Relaxed structures from a DFT study of Mn on Ga's site at the Ga core of the 90° Shockley partial in GaAs (F-43m)

They can include metastable forms and reference structures, such as a clean host or a free molecule. Learned potentials proposed many of the starting structures, and made any amorphous part.

The defect in the dipole's cell (As288Ga287Mn, net moment 4 μB), relaxed in r2SCAN:
576
Lattice="19.6274 -19.6999 0.0151 21.968 19.6999 -0.0305 0 0 16.0337" pbc="T T T"
As 20.435 -16.822 0.029
Ga 22.723 -15.985 0.032
As 15.681 -13.538 0.021
As 22.62 -13.529 0.021
Ga 18.002 -12.713 0.022
Ga 24.896 -12.658 0.013
As 10.983 -10.253 0.031
As 17.972 -10.254 0.012
As 24.874 -10.216 0.004
Ga 13.322 -9.429 0.006
Ga 20.29 -9.433 0.009
As 20.327 -6.974 0.001
As 27.201 -6.972 -0.003
Ga 29.508 -6.194 0.017
Ga 22.642 -6.144 -0.001
Ga 8.678 -6.016 0.031
As 36.237 -3.796 -0.008
As 29.565 -3.736 0.01
As 8.687 -3.518 0.039
Ga 3.844 -2.851 0.037
Ga 1.132 0.422 0.048
As 35.444 2.825 0.012
As 7.556 3.013 0.011
Ga 23.452 3.718 -0.012
Ga 37.758 3.706 0
As 16.65 6.115 -0.007
As 30.596 6.11 0.036
As 23.575 6.175 -0.004
Ga 18.953 6.952 -0.009
Ga 25.91 6.999 0.004
Ga 32.936 6.959 0.008
As 12.134 9.415 -0.013
As 19.005 9.409 0
As 25.966 9.466 0.003
Ga 14.429 10.204 0.023
Ga 21.306 10.254 -0.005
Ga 28.298 10.308 0.018
As 21.287 12.714 -0.005
As 28.312 12.789 0.006
Ga 16.693 13.462 -0.007
Ga 23.595 13.549 -0.003
As 23.5 16.006 -0.007
Ga 18.859 16.797 -0.012
As 3.487 -0.4 0.121
Ga 30.578 3.624 0.088
As 14.409 12.644 0.068
Ga 31.877 -3.014 0.217
Ga 8.106 0.614 0.187
As 32.432 -0.624 0.728
Mn 10.289 0.497 1.644
As 34.725 -0.616 1.751
As 12.276 -3.63 1.93
As 28.787 -0.468 1.946
As 14.965 -0.402 1.924
Ga 24.311 0.434 1.925
As 16.984 -16.82 2.024
Ga 19.288 -15.985 2.032
As 19.17 -13.534 2.023
As 26.028 -13.453 2.019
Ga 14.473 -12.753 2.026
Ga 21.474 -12.71 2.024
As 14.471 -10.274 2.018
As 21.44 -10.255 2.012
As 28.299 -10.228 1.994
Ga 30.614 -9.501 2
Ga 9.818 -9.385 2.036
Ga 16.805 -9.441 2.018
Ga 23.738 -9.42 2.012
As 30.609 -7.073 2.006
As 16.847 -6.974 2.014
As 23.77 -6.969 2.002
As 9.842 -6.893 2.033
Ga 19.181 -6.155 2.006
Ga 26.074 -6.161 1.999
Ga 12.2 -6.093 1.972
As 19.306 -3.695 2.003
As 26.168 -3.705 1.993
As 5.084 -3.637 2.038
Ga 35.113 -3.035 2.011
Ga 21.639 -2.857 1.991
Ga 28.472 -2.925 2.01
Ga 14.665 -2.846 1.972
As 21.954 -0.408 1.97
Ga 17.325 0.397 1.954
Ga 39.284 0.429 1.986
As 17.647 2.845 1.978
As 4.227 2.892 2.031
As 10.811 2.94 1.968
As 24.618 2.88 1.98
Ga 34.153 3.573 2.015
Ga 13.097 3.708 1.973
Ga 19.966 3.687 1.981
Ga 26.994 3.678 1.995
Ga 6.46 3.818 2.021
As 20.099 6.143 1.993
As 27.079 6.147 2.001
As 34.099 6.072 2.003
As 13.225 6.157 1.988
Ga 15.525 6.941 1.998
Ga 8.69 7.045 1.961
Ga 22.413 6.988 1.996
Ga 29.429 6.951 2.044
As 15.564 9.388 2.019
As 22.469 9.448 2
As 29.463 9.44 2.022
Ga 17.855 10.221 2.004
Ga 24.789 10.284 2.003
As 17.833 12.674 2.007
As 24.784 12.748 2.001
Ga 20.119 13.517 1.999
Ga 27.108 13.597 2.008
As 20.017 15.973 1.991
Ga 22.3 16.816 1.993
As 21.974 19.273 2.006
Ga 32.895 -6.302 2.114
Ga 7.42 -2.745 2.075
Ga 4.681 0.455 2.107
As 31.702 2.776 2.141
As 32.861 -3.871 2.24
As 7.1 -0.293 2.281
Ga 31.032 0.401 2.453
As 11.585 -0.372 3.677
As 38.087 -0.433 3.928
Ga 27.64 0.412 3.899
Ga 35.701 0.413 3.889
As 20.435 -16.825 4.038
As 15.677 -13.551 4.025
As 22.613 -13.536 4.032
Ga 18 -12.724 4.025
Ga 24.896 -12.691 4.038
As 10.981 -10.263 4.034
As 17.975 -10.266 4.016
As 24.858 -10.25 4.021
Ga 27.155 -9.458 4.005
Ga 13.312 -9.408 4.019
Ga 20.292 -9.44 4.015
As 20.332 -6.983 4.005
As 27.159 -7.026 4.005
As 13.34 -6.927 4.005
Ga 29.471 -6.327 4.01
Ga 15.688 -6.118 4.013
Ga 22.642 -6.147 4.004
Ga 8.678 -6.007 4.045
As 29.465 -3.912 3.998
As 36.245 -3.771 4.034
As 15.783 -3.651 4.016
As 22.761 -3.692 3.993
Ga 3.816 -2.868 4.03
Ga 18.152 -2.855 4
Ga 25.073 -2.867 3.991
Ga 11.174 -2.759 3.967
As 18.422 -0.405 3.997
As 25.338 -0.414 3.962
Ga 1.141 0.422 4.018
Ga 13.896 0.388 3.974
Ga 20.798 0.421 3.977
As 14.227 2.847 3.954
As 28.137 2.835 4.022
As 21.113 2.869 3.98
As 35.414 2.855 4.004
As 7.538 3.031 4.04
Ga 16.529 3.667 3.983
Ga 23.453 3.704 3.982
Ga 37.755 3.693 3.99
Ga 9.801 3.884 3.965
As 16.653 6.123 4
As 23.575 6.165 3.994
As 9.811 6.296 3.978
Ga 32.936 6.944 4.015
Ga 12.123 7.005 3.99
Ga 18.955 6.952 3.997
Ga 25.91 6.991 4.001
As 12.128 9.437 4.002
As 19.003 9.407 4.003
As 25.964 9.46 4.004
Ga 14.435 10.187 4.031
Ga 21.303 10.25 4.004
Ga 28.297 10.304 4.018
As 21.28 12.707 4.003
As 28.31 12.787 4.011
Ga 16.693 13.477 4.018
Ga 23.585 13.538 4.002
As 23.481 15.993 3.996
Ga 18.861 16.815 3.987
Ga 22.721 -15.987 4.053
As 8.703 -3.504 4.064
As 3.467 -0.413 4.051
Ga 30.561 3.615 4.135
As 30.589 6.101 4.077
As 14.426 12.618 4.076
Ga 31.675 -3.04 4.243
Ga 8.053 0.649 4.406
As 31.156 -0.635 4.77
Ga 10.287 0.6 5.449
As 28.85 -0.614 5.758
As 34.785 -0.481 5.937
Ga 39.262 0.414 5.945
As 10.901 2.948 5.921
As 16.959 -16.833 6.029
Ga 19.27 -16.001 6.039
As 19.16 -13.547 6.033
Ga 14.51 -12.715 6.03
Ga 21.465 -12.721 6.036
As 14.491 -10.251 6.016
As 21.432 -10.265 6.023
As 28.297 -10.228 6.017
Ga 30.609 -9.484 6.025
Ga 9.816 -9.398 6.04
Ga 16.82 -9.432 6.016
Ga 23.729 -9.43 6.023
As 30.608 -7.052 6.035
As 16.862 -6.972 6.001
As 23.757 -6.982 6.012
As 9.831 -6.91 6.044
Ga 19.192 -6.151 6.004
Ga 26.06 -6.188 6.01
Ga 12.18 -6.074 6.022
As 5.007 -3.698 6.036
As 19.318 -3.695 5.988
As 26.13 -3.743 6.005
As 12.233 -3.594 6.027
Ga 28.43 -3.019 5.982
Ga 21.648 -2.856 5.993
Ga 35.088 -2.946 6.022
Ga 7.312 -2.812 6.046
Ga 14.632 -2.792 6.038
As 21.946 -0.407 5.973
Ga 17.269 0.411 6.022
Ga 24.274 0.446 5.974
As 4.215 2.881 6.048
As 17.662 2.856 5.987
As 24.595 2.889 5.995
Ga 13.193 3.718 5.971
Ga 19.981 3.684 5.987
Ga 26.957 3.703 5.996
Ga 34.231 3.688 6.046
As 20.104 6.144 5.999
As 34.151 6.15 6.019
As 13.241 6.165 5.985
As 27.064 6.163 6.013
Ga 8.684 7.041 5.997
Ga 15.539 6.955 6.01
Ga 22.416 6.976 5.999
As 15.571 9.398 6.034
As 22.463 9.434 6.006
As 29.452 9.45 6.03
Ga 17.865 10.218 6.009
Ga 24.779 10.259 6.009
As 17.845 12.666 6.01
As 24.755 12.717 6.008
Ga 20.124 13.529 6.005
Ga 27.071 13.548 6.01
As 20.02 15.987 5.996
Ga 22.305 16.826 6.001
As 21.992 19.285 5.991
As 26.027 -13.485 6.053
Ga 32.904 -6.291 6.09
As 14.869 -0.336 6.11
Ga 4.464 0.418 6.105
Ga 6.471 3.774 6.064
Ga 29.41 6.974 6.052
As 32.874 -3.856 6.173
As 6.735 -0.407 6.181
As 31.902 2.825 6.156
Ga 32.554 0.443 6.463
As 10.165 -0.404 7.712
Ga 10.825 -2.789 7.932
As 25.489 -0.407 7.918
Ga 27.886 0.426 7.889
Ga 35.939 0.387 7.896
Ga 9.857 3.783 7.949
As 20.424 -16.828 8.05
As 15.681 -13.546 8.036
As 22.615 -13.535 8.043
Ga 18.002 -12.719 8.037
Ga 24.895 -12.671 8.044
As 10.98 -10.257 8.048
As 17.975 -10.261 8.023
As 24.874 -10.225 8.029
Ga 13.319 -9.431 8.022
Ga 20.29 -9.434 8.024
Ga 27.173 -9.413 8.017
As 13.365 -6.961 7.996
As 20.332 -6.975 8.011
As 27.199 -6.968 8.019
Ga 29.509 -6.196 8.033
Ga 8.6 -6.119 8.05
Ga 15.711 -6.149 8.005
Ga 22.643 -6.138 8.012
As 36.239 -3.795 8.01
As 15.839 -3.693 7.984
As 22.767 -3.679 8
As 29.566 -3.737 8.027
Ga 18.192 -2.869 7.994
Ga 25.084 -2.849 8
As 18.515 -0.423 7.962
As 38.241 -0.438 7.987
Ga 20.834 0.425 7.969
As 35.442 2.822 8.029
As 7.617 2.882 8.033
As 21.119 2.874 7.995
As 28.17 2.865 7.98
As 14.342 3.001 7.992
Ga 16.623 3.75 7.997
Ga 23.451 3.713 8
Ga 37.757 3.699 8.017
As 9.825 6.218 7.977
As 16.7 6.185 8.013
As 23.568 6.167 8.01
Ga 12.126 6.983 7.99
Ga 18.992 6.991 8.008
Ga 25.9 6.98 8.019
Ga 32.934 6.955 8.024
As 12.13 9.414 8.003
As 19.02 9.438 8.017
As 25.943 9.44 8.02
Ga 14.428 10.204 8.039
Ga 21.318 10.266 8.012
Ga 28.27 10.263 8.035
As 21.286 12.721 8.013
As 28.25 12.726 8.024
Ga 16.694 13.463 8.009
Ga 23.59 13.546 8.015
As 23.484 16.001 8.011
Ga 18.864 16.797 8.007
Ga 22.712 -15.993 8.058
As 8.512 -3.663 8.06
Ga 3.821 -2.862 8.055
As 3.455 -0.413 8.149
Ga 1.114 0.415 8.073
Ga 30.576 3.623 8.104
As 30.593 6.108 8.052
As 14.409 12.644 8.084
Ga 31.878 -3.015 8.233
Ga 7.888 0.399 8.161
Ga 13.864 0.616 8.218
As 32.433 -0.625 8.746
Ga 11.647 0.618 9.315
As 34.727 -0.618 9.769
As 12.259 -3.582 9.873
Ga 24.321 0.437 9.932
As 10.959 2.936 9.927
As 16.98 -16.823 10.044
As 19.167 -13.537 10.042
As 26.039 -13.507 10.028
Ga 14.473 -12.762 10.039
Ga 21.469 -12.711 10.041
As 14.475 -10.286 10.025
As 21.437 -10.255 10.028
As 28.299 -10.243 10.01
Ga 16.808 -9.451 10.026
Ga 30.611 -9.503 10.017
Ga 23.734 -9.413 10.026
As 30.608 -7.076 10.023
As 16.858 -6.986 10.013
As 23.767 -6.962 10.018
As 9.838 -6.898 10.046
Ga 19.188 -6.158 10.014
Ga 26.071 -6.153 10.017
Ga 12.191 -6.064 9.963
As 19.323 -3.698 10.002
As 26.164 -3.698 10.009
Ga 35.113 -3.037 10.029
Ga 21.651 -2.851 10
Ga 28.471 -2.924 10.026
Ga 14.698 -2.821 9.966
As 28.781 -0.466 9.96
As 15.218 -0.408 9.982
As 21.971 -0.403 9.967
Ga 17.501 0.41 9.999
Ga 39.29 0.427 10.015
As 4.234 2.873 10.044
As 17.7 2.868 10.002
As 24.618 2.883 9.997
Ga 34.15 3.571 10.033
Ga 6.491 3.745 10.014
Ga 20.002 3.701 10.007
Ga 26.994 3.678 10.013
Ga 13.201 3.818 9.976
As 27.078 6.147 10.019
As 34.096 6.07 10.02
As 13.262 6.238 10.012
As 20.118 6.156 10.012
Ga 8.69 7.026 9.973
Ga 15.566 6.984 10.019
Ga 22.425 6.992 10.016
As 15.58 9.42 10.039
As 22.471 9.45 10.019
As 29.462 9.436 10.04
Ga 17.87 10.241 10.024
Ga 24.786 10.278 10.024
As 17.839 12.689 10.026
As 24.77 12.738 10.023
Ga 20.126 13.526 10.02
Ga 27.09 13.576 10.033
As 20.021 15.979 10.013
Ga 22.304 16.819 10.019
As 21.984 19.275 10.047
Ga 19.283 -15.989 10.052
Ga 9.819 -9.389 10.057
Ga 32.895 -6.303 10.132
As 5.042 -3.663 10.065
Ga 7.364 -2.785 10.112
Ga 4.666 0.427 10.138
Ga 29.429 6.949 10.063
As 31.699 2.776 10.158
As 32.86 -3.872 10.258
As 7.051 -0.335 10.318
Ga 31.027 0.401 10.467
As 11.787 -0.359 11.613
Ga 11.223 -2.751 11.931
Ga 27.636 0.413 11.918
Ga 35.699 0.413 11.908
Ga 9.838 3.819 11.95
As 15.676 -13.551 12.042
As 22.614 -13.539 12.045
Ga 17.998 -12.723 12.042
Ga 24.896 -12.694 12.028
As 17.973 -10.265 12.032
As 24.858 -10.251 12.024
Ga 27.154 -9.456 12.014
Ga 13.316 -9.417 12.017
Ga 20.29 -9.438 12.03
As 20.331 -6.981 12.02
As 27.156 -7.025 12.019
As 13.352 -6.941 11.98
Ga 29.469 -6.327 12.026
Ga 15.704 -6.144 12.011
Ga 22.64 -6.142 12.02
As 29.462 -3.911 12.015
As 15.825 -3.684 11.988
As 22.759 -3.686 12.01
Ga 18.189 -2.865 12.003
Ga 25.072 -2.861 12.01
As 18.554 -0.421 12.025
As 25.333 -0.408 11.982
As 38.084 -0.432 11.951
Ga 14.085 0.384 11.966
Ga 20.885 0.424 12.007
As 28.135 2.837 12.041
As 14.265 2.864 11.964
As 21.133 2.877 12.011
As 35.413 2.855 12.022
As 7.575 2.979 12.045
Ga 16.557 3.679 12
Ga 23.467 3.712 12.008
Ga 37.754 3.693 12.009
As 16.671 6.135 12.02
As 9.832 6.249 11.964
As 23.584 6.173 12.017
Ga 32.936 6.944 12.034
Ga 12.126 7.02 12.013
Ga 18.97 6.962 12.015
Ga 25.917 6.998 12.021
As 12.125 9.447 12.024
As 19.012 9.415 12.023
As 25.971 9.468 12.024
Ga 21.31 10.256 12.024
Ga 28.304 10.313 12.036
As 21.286 12.713 12.024
As 28.322 12.798 12.03
Ga 16.693 13.479 12.039
Ga 23.59 13.543 12.027
As 23.488 15.998 12.025
Ga 18.861 16.816 12.009
As 20.439 -16.825 12.055
Ga 22.726 -15.992 12.06
As 10.983 -10.264 12.053
Ga 8.693 -5.991 12.059
As 36.245 -3.769 12.054
As 8.73 -3.481 12.072
Ga 3.824 -2.863 12.069
As 3.505 -0.407 12.117
Ga 1.168 0.423 12.06
As 30.589 6.102 12.096
Ga 14.437 10.191 12.053
As 14.426 12.622 12.096
Ga 30.56 3.616 12.153
Ga 31.673 -3.04 12.26
Ga 8.143 0.6 12.412
As 31.151 -0.634 12.786
Ga 10.439 0.608 13.382
As 28.846 -0.614 13.776
As 16.962 -16.828 14.047
As 26.03 -13.458 14.043
Ga 14.509 -12.711 14.046
Ga 21.466 -12.718 14.048
As 21.43 -10.262 14.038
As 14.489 -10.247 14.029
As 28.302 -10.232 14.017
Ga 30.61 -9.479 14.046
Ga 16.82 -9.433 14.034
Ga 23.728 -9.43 14.03
As 16.862 -6.974 14.019
As 23.754 -6.981 14.026
Ga 19.191 -6.154 14.023
Ga 26.058 -6.188 14.025
Ga 12.215 -6.109 14
As 19.321 -3.699 14.012
As 26.126 -3.743 14.022
As 12.312 -3.648 13.968
Ga 28.427 -3.019 14
Ga 14.698 -2.859 14.006
Ga 21.651 -2.857 14.017
Ga 35.085 -2.944 14.04
As 34.78 -0.48 13.954
As 15.047 -0.417 14.035
As 21.968 -0.408 14.024
Ga 17.392 0.403 14.019
Ga 24.289 0.447 14.01
Ga 39.262 0.418 13.965
As 17.661 2.853 14.013
As 24.603 2.892 14.021
As 10.886 2.974 13.952
Ga 13.176 3.72 13.962
Ga 19.982 3.689 14.015
Ga 26.962 3.708 14.019
Ga 6.471 3.812 14.032
As 20.107 6.147 14.021
As 13.242 6.167 14.001
As 27.069 6.17 14.033
As 34.152 6.151 14.037
Ga 8.696 7.034 13.98
Ga 15.539 6.952 14.025
Ga 22.421 6.984 14.021
As 22.472 9.443 14.026
As 29.46 9.461 14.048
Ga 17.865 10.216 14.027
Ga 24.791 10.276 14.029
As 17.846 12.664 14.03
As 24.78 12.737 14.029
Ga 20.124 13.529 14.025
Ga 27.102 13.581 14.033
As 20.021 15.988 14.016
Ga 22.307 16.828 14.024
As 21.993 19.287 14.014
Ga 19.274 -15.997 14.055
As 19.16 -13.542 14.05
Ga 9.822 -9.387 14.059
As 30.606 -7.048 14.054
As 9.852 -6.893 14.055
Ga 32.903 -6.289 14.109
As 5.066 -3.66 14.063
Ga 7.391 -2.765 14.088
As 4.232 2.888 14.053
Ga 34.231 3.688 14.063
Ga 29.415 6.982 14.073
As 15.572 9.395 14.053
As 32.872 -3.855 14.19
Ga 4.577 0.435 14.152
As 31.901 2.826 14.173
As 6.904 -0.346 14.292
Ga 32.55 0.444 14.479
As 11.322 -0.316 15.592
Ga 11.117 -2.748 15.939
As 25.495 -0.411 15.949
Ga 13.754 0.419 15.947
Ga 27.89 0.426 15.913
Ga 35.934 0.389 15.91
Ga 27.177 -9.418 16.024
As 13.366 -6.962 16.015
Ga 15.712 -6.154 16.028
As 15.835 -3.699 16.018
As 22.764 -3.684 16.026
Ga 18.187 -2.878 16.019
Ga 25.082 -2.853 16.022
As 18.5 -0.43 16.019
As 38.232 -0.439 15.998
Ga 20.826 0.423 16.013
As 14.192 2.861 15.996
As 21.116 2.872 16.019
As 28.174 2.864 15.999
Ga 16.515 3.656 16.014
Ga 9.819 3.839 15.991
As 9.823 6.262 15.984
Ga 12.13 6.984 16.01
